Relaxed point defects in MgHg3S4 (P-43m)

Each is one defect in a periodic cell, named by the atoms that it adds and removes. Nearby atoms may have rearranged, and its site needn't be the most stable one. Unless it was free, the lattice is the bulk crystal's, which may come from another functional.

One Mg vacancy (Hg36Mg11S48, charge -2), relaxed in r2SCAN+rVV10:
95
Lattice="5.8302 11.6603 5.8302 5.8302 5.8302 -11.6603 -5.8302 11.6603 -5.8302" pbc="T T T"
S 1.403 16.08 -13.107
Hg 2.889 14.588 -11.712
Mg 0.002 17.476 -11.692
Hg 2.918 20.402 -11.695
S 4.427 10.226 -10.253
S 1.41 13.07 -10.253
S -1.405 16.081 -10.263
S 4.423 16.059 -10.256
S 1.41 18.889 -10.265
S 4.428 21.889 -10.254
Hg 5.939 8.641 -8.854
Hg 2.93 11.63 -8.773
Hg 2.922 17.484 -8.751
Hg 5.712 26.313 -8.842
Hg -0.044 14.54 -8.733
Hg 5.88 14.598 -8.726
Hg 0.001 20.393 -8.747
Hg 5.871 20.406 -8.739
Hg 2.93 23.327 -8.745
S 4.434 7.225 -7.268
S 7.227 10.229 -7.268
S 1.401 10.252 -7.241
S -1.433 13.057 -7.231
S 4.43 13.057 -7.247
S 1.407 16.074 -7.247
S 7.277 16.079 -7.234
S 4.435 18.886 -7.237
S 1.421 21.901 -7.242
S 7.27 21.888 -7.215
S 4.451 24.725 -7.243
Hg 2.932 8.709 -5.882
Hg 8.862 20.296 -5.931
Mg -0.029 11.645 -5.834
Mg 5.844 11.644 -5.844
Hg 2.921 14.56 -5.839
Mg -0.011 17.472 -5.825
Mg 5.863 17.475 -5.83
Hg 2.934 20.395 -5.811
Mg 5.842 23.301 -5.828
Hg 2.901 26.199 -5.815
Hg -3.027 14.47 -5.73
Hg 8.852 14.657 -5.72
S -4.57 12.915 -4.572
S 10.388 16.21 -4.554
S 1.411 7.24 -4.427
S -1.444 10.246 -4.436
S 4.42 10.244 -4.43
S 1.401 13.059 -4.428
S 7.255 13.064 -4.445
S -1.435 16.059 -4.443
S 4.428 16.069 -4.42
S 1.396 18.89 -4.419
S 7.263 18.887 -4.429
S 4.417 21.92 -4.404
Hg -3.012 11.767 -3.024
Hg 8.836 17.369 -3.006
Hg 2.89 5.799 -2.907
Hg -0.046 8.759 -2.949
Hg 2.914 11.653 -2.917
Hg -0.027 14.575 -2.922
Hg 5.859 14.563 -2.909
Hg -2.886 17.513 -2.892
Hg 2.925 17.494 -2.911
Hg 5.856 20.37 -2.94
Hg 0.127 20.484 -2.826
Hg 2.827 23.202 -2.823
S 1.409 4.396 -1.412
S -1.399 7.219 -1.406
S 4.42 7.227 -1.411
S 1.409 10.228 -1.415
S -1.412 13.031 -1.421
S 4.432 13.055 -1.406
S 1.413 16.061 -1.412
S 7.258 16.087 -1.416
S -1.393 18.907 -1.404
S 4.424 18.896 -1.39
S 1.277 22.036 -1.278
Hg 2.82 20.475 -0.128
Mg 0.004 5.799 -0.001
Hg 2.94 8.764 0.038
Mg 0.007 11.644 0.001
Mg 5.839 11.644 0.022
Hg 2.928 14.573 0.026
Mg 0.005 17.494 -0.001
Mg 5.835 17.472 0.007
S 1.407 7.223 1.401
S 4.435 10.246 1.435
S 1.427 13.035 1.419
S 7.24 13.055 1.422
S 4.445 16.059 1.432
S 1.403 18.908 1.399
Hg 2.891 17.506 2.888
Hg 3.031 11.768 3.017
Hg 5.735 14.465 3.013
S 4.58 12.916 4.569

One Hg vacancy (Hg35Mg12S48, charge -2), relaxed in r2SCAN+rVV10:
95
Lattice="5.8302 11.6603 5.8302 5.8302 5.8302 -11.6603 -5.8302 11.6603 -5.8302" pbc="T T T"
S 1.173 19.012 -15.97
Hg 2.772 17.639 -14.702
Hg 2.893 11.661 -14.553
Hg 0.003 14.62 -14.573
S 1.43 16.082 -13.069
S 4.366 18.883 -13.061
S 4.385 24.671 -13.099
Hg 2.768 20.525 -11.821
Hg 2.889 14.558 -11.66
Mg -0.027 17.504 -11.691
Mg 5.794 17.483 -11.671
Mg 5.814 23.304 -11.662
Mg 0.017 11.641 -11.646
Mg 5.801 11.607 -11.63
Hg 3.068 8.857 -11.502
S 1.416 18.896 -10.27
S 4.397 21.867 -10.281
S 7.228 24.719 -10.258
S 1.429 13.027 -10.213
S -1.396 16.069 -10.247
S 4.414 16.066 -10.238
S 4.66 10.115 -10.11
Hg 3.073 11.523 -8.857
Hg 2.91 17.526 -8.757
Hg 2.943 23.321 -8.762
Hg 0.1 8.748 -8.731
Hg -2.901 11.681 -8.718
Hg 0.002 14.544 -8.728
Hg 5.823 14.529 -8.743
Hg 8.731 17.529 -8.729
Hg 5.826 20.424 -8.733
Hg 3.066 5.979 -8.627
Hg 8.565 11.518 -8.65
S 4.655 7.353 -7.351
S 6.993 10.111 -7.38
S 1.464 10.265 -7.22
S -1.428 13.087 -7.191
S 4.409 13.058 -7.218
S 1.404 16.093 -7.236
S 7.235 16.067 -7.245
S 4.431 18.89 -7.213
S 10.248 18.888 -7.226
S 1.416 21.911 -7.244
S 7.266 21.87 -7.203
S 4.442 24.715 -7.232
Hg 3.063 8.627 -5.975
Mg 5.855 11.605 -5.864
Hg 2.916 2.924 -5.838
Mg 0.013 5.815 -5.825
Hg -2.896 8.753 -5.817
Mg 0.008 11.643 -5.831
Mg -5.798 11.67 -5.8
Hg 2.91 14.571 -5.838
Hg 8.767 14.562 -5.833
Mg -0.029 17.476 -5.822
Mg 5.855 17.482 -5.807
Hg 2.916 20.42 -5.811
Hg -3.078 14.461 -5.697
S 1.424 7.267 -4.461
S -1.432 10.279 -4.395
S 4.397 10.257 -4.421
S 7.232 13.049 -4.429
S 1.379 13.091 -4.409
S -1.479 16.093 -4.439
S 4.413 16.087 -4.408
S 10.233 16.077 -4.425
S 1.392 18.898 -4.425
S 7.29 18.885 -4.424
S 4.431 21.901 -4.392
Hg 5.837 8.753 -2.965
Hg -0.001 2.914 -2.872
Hg 2.903 5.844 -2.939
Hg -0.002 8.744 -2.936
Hg 2.907 11.676 -2.934
Hg -0.113 14.583 -2.922
Hg 5.861 14.59 -2.916
Hg 2.907 17.516 -2.896
Hg -0.046 20.39 -2.894
S 1.429 4.43 -1.418
S -1.398 7.225 -1.404
S 4.435 7.246 -1.423
S 1.402 10.26 -1.411
S 4.434 13.07 -1.406
S 1.39 16.07 -1.426
S 7.272 16.105 -1.432
S 4.441 18.901 -1.406
S 1.405 21.894 -1.415
Hg 2.914 8.738 -0.006
Mg 5.839 11.653 0.003
Hg 2.913 14.585 -0.012
S 1.41 7.236 1.387
S 4.414 10.26 1.41
S 1.389 13.066 1.391
S 7.241 13.068 1.41
S 4.42 16.076 1.415
